Relaxed point defects in Zr3N4 (Pnma)

Each is one defect in a periodic cell, named by the atoms that it adds and removes. Nearby atoms may have rearranged, and its site needn't be the most stable one. Unless it was free, the lattice is the bulk crystal's, which may come from another functional.

In in place of one Zr atom (InN48Zr35, charge +3), loosely relaxed in r2SCAN:
84
Lattice="9.7969 0 0 0 9.8461 0 0 0 10.8171" pbc="T T T"
N 8.214 0.801 0.212
N 8.358 4.136 0.222
N 5.872 2.484 0.294
N 5.9 5.78 0.33
N 8.447 7.424 0.29
N 5.862 9.001 0.325
N 0.844 9.188 0.665
Zr 3.847 2.483 1.043
Zr 3.863 5.728 1.027
Zr 3.899 9.03 1.119
Zr 0.766 7.111 1.196
Zr 0.663 4.068 1.373
In 0.794 1.199 1.49
Zr 7.569 5.737 1.569
Zr 7.427 9.038 1.572
Zr 7.42 2.486 1.689
N 2.675 0.826 2.433
N 2.585 4.058 2.359
N 2.523 7.451 2.359
N 9.56 2.616 2.524
N 9.795 5.732 2.473
N 5.029 2.457 2.91
N 4.82 5.766 2.988
N 4.948 9.024 2.975
N 7.459 4.183 3.119
N 7.596 0.733 3.164
N 7.603 7.462 3.155
Zr 2.587 5.758 3.792
Zr 2.676 2.475 3.918
Zr 2.693 9.035 3.917
Zr 5.6 0.843 4.08
Zr 5.588 4.13 4.074
Zr 5.577 7.36 4.071
Zr 8.753 5.749 4.405
Zr 8.721 2.444 4.48
Zr 8.487 9.012 4.616
N 0.867 9.033 4.925
N 0.997 2.415 5.122
N 1.002 5.753 5.124
N 3.578 0.817 5.216
N 3.504 4.08 5.221
N 3.523 7.407 5.191
N 6.305 2.447 5.646
N 6.269 5.75 5.633
N 6.35 9.014 5.644
N 8.778 4.112 5.722
N 8.751 7.342 5.841
N 8.748 0.831 5.881
Zr 0.982 0.783 6.435
Zr 1.032 4.091 6.443
Zr 0.997 7.408 6.388
Zr 4.199 5.699 6.742
Zr 4.23 2.474 6.79
Zr 4.204 9.016 6.768
Zr 7.185 4.08 7.047
Zr 7.08 7.336 7.022
Zr 7.081 0.831 7.055
N 2.283 9.014 7.624
N 2.298 2.477 7.712
N 2.286 5.682 7.69
N 4.808 0.814 7.95
N 4.97 4.105 7.854
N 4.798 7.356 7.913
N 9.785 4.067 8.376
N 0.145 0.764 8.53
N 7.201 2.434 8.526
N 7.193 5.761 8.524
N 0.119 7.411 8.456
N 7.139 8.999 8.524
Zr 2.392 0.858 9.101
Zr 2.37 7.304 9.073
Zr 2.247 4.077 9.255
Zr 9.105 5.7 9.429
Zr 9.09 2.406 9.531
Zr 8.965 9.001 9.476
Zr 5.944 4.12 9.822
Zr 5.85 7.381 9.807
Zr 5.916 0.834 9.861
N 1.549 8.89 10.449
N 3.891 4.126 10.512
N 3.832 0.797 10.601
N 1.43 2.534 10.609
N 1.41 5.69 10.616
N 3.825 7.405 10.571

In in place of one Zr atom (InN48Zr35, charge +2, atomic moments summing to 0.7 μB), loosely relaxed in r2SCAN:
84
Lattice="9.7969 0 0 0 9.8461 0 0 0 10.8171" pbc="T T T"
N 8.111 0.841 0.205
N 8.369 4.121 0.229
N 8.358 7.367 0.241
N 5.857 2.508 0.313
N 5.904 5.743 0.34
N 5.84 8.995 0.336
N 0.612 9.213 0.582
Zr 3.845 2.478 1.043
Zr 3.874 5.726 1.02
Zr 3.844 9.026 1.068
Zr 0.758 7.172 1.194
Zr 0.659 4.071 1.382
In 0.787 1.153 1.511
Zr 7.566 5.741 1.57
Zr 7.419 9.043 1.552
Zr 7.429 2.473 1.674
N 2.671 0.832 2.421
N 2.585 4.067 2.362
N 2.513 7.45 2.353
N 9.573 2.608 2.526
N 9.794 5.742 2.463
N 5.008 2.465 2.927
N 4.825 5.771 2.989
N 4.929 9.025 2.966
N 7.463 4.179 3.127
N 7.607 7.47 3.148
N 7.59 0.728 3.163
Zr 2.599 5.76 3.796
Zr 2.688 2.481 3.915
Zr 2.712 9.041 3.899
Zr 5.596 0.841 4.071
Zr 5.598 4.137 4.08
Zr 5.581 7.368 4.063
Zr 8.76 5.749 4.397
Zr 8.717 2.454 4.47
Zr 8.495 9.018 4.619
N 0.889 9.037 4.936
N 1.005 2.421 5.126
N 1.012 5.758 5.127
N 3.577 0.82 5.222
N 3.501 4.088 5.222
N 3.535 7.417 5.196
N 6.316 2.459 5.637
N 6.28 5.754 5.633
N 6.365 9.019 5.641
N 8.789 4.116 5.725
N 8.76 7.344 5.824
N 8.755 0.839 5.873
Zr 0.99 0.789 6.437
Zr 1.039 4.096 6.445
Zr 1.006 7.406 6.406
Zr 4.242 2.47 6.792
Zr 4.208 5.715 6.75
Zr 4.217 9.026 6.786
Zr 7.182 4.092 7.036
Zr 7.104 7.351 7.042
Zr 7.095 0.835 7.077
N 2.316 2.47 7.723
N 2.296 5.703 7.71
N 2.294 9.026 7.65
N 4.866 0.82 7.932
N 4.964 4.11 7.853
N 4.858 7.369 7.897
N 0.004 4.072 8.387
N 0.09 7.398 8.438
N 0.137 0.783 8.529
N 7.207 2.457 8.528
N 7.193 5.748 8.524
N 7.172 9.011 8.536
Zr 2.354 0.872 9.149
Zr 2.352 7.341 9.129
Zr 2.234 4.08 9.263
Zr 9.095 5.712 9.443
Zr 9.089 2.428 9.543
Zr 9.036 9.005 9.502
Zr 5.93 4.112 9.82
Zr 5.902 7.366 9.83
Zr 5.95 0.841 9.891
N 3.877 4.123 10.512
N 3.878 7.366 10.549
N 3.858 0.818 10.581
N 1.424 2.52 10.623
N 1.407 5.714 10.633
N 1.627 8.871 10.552
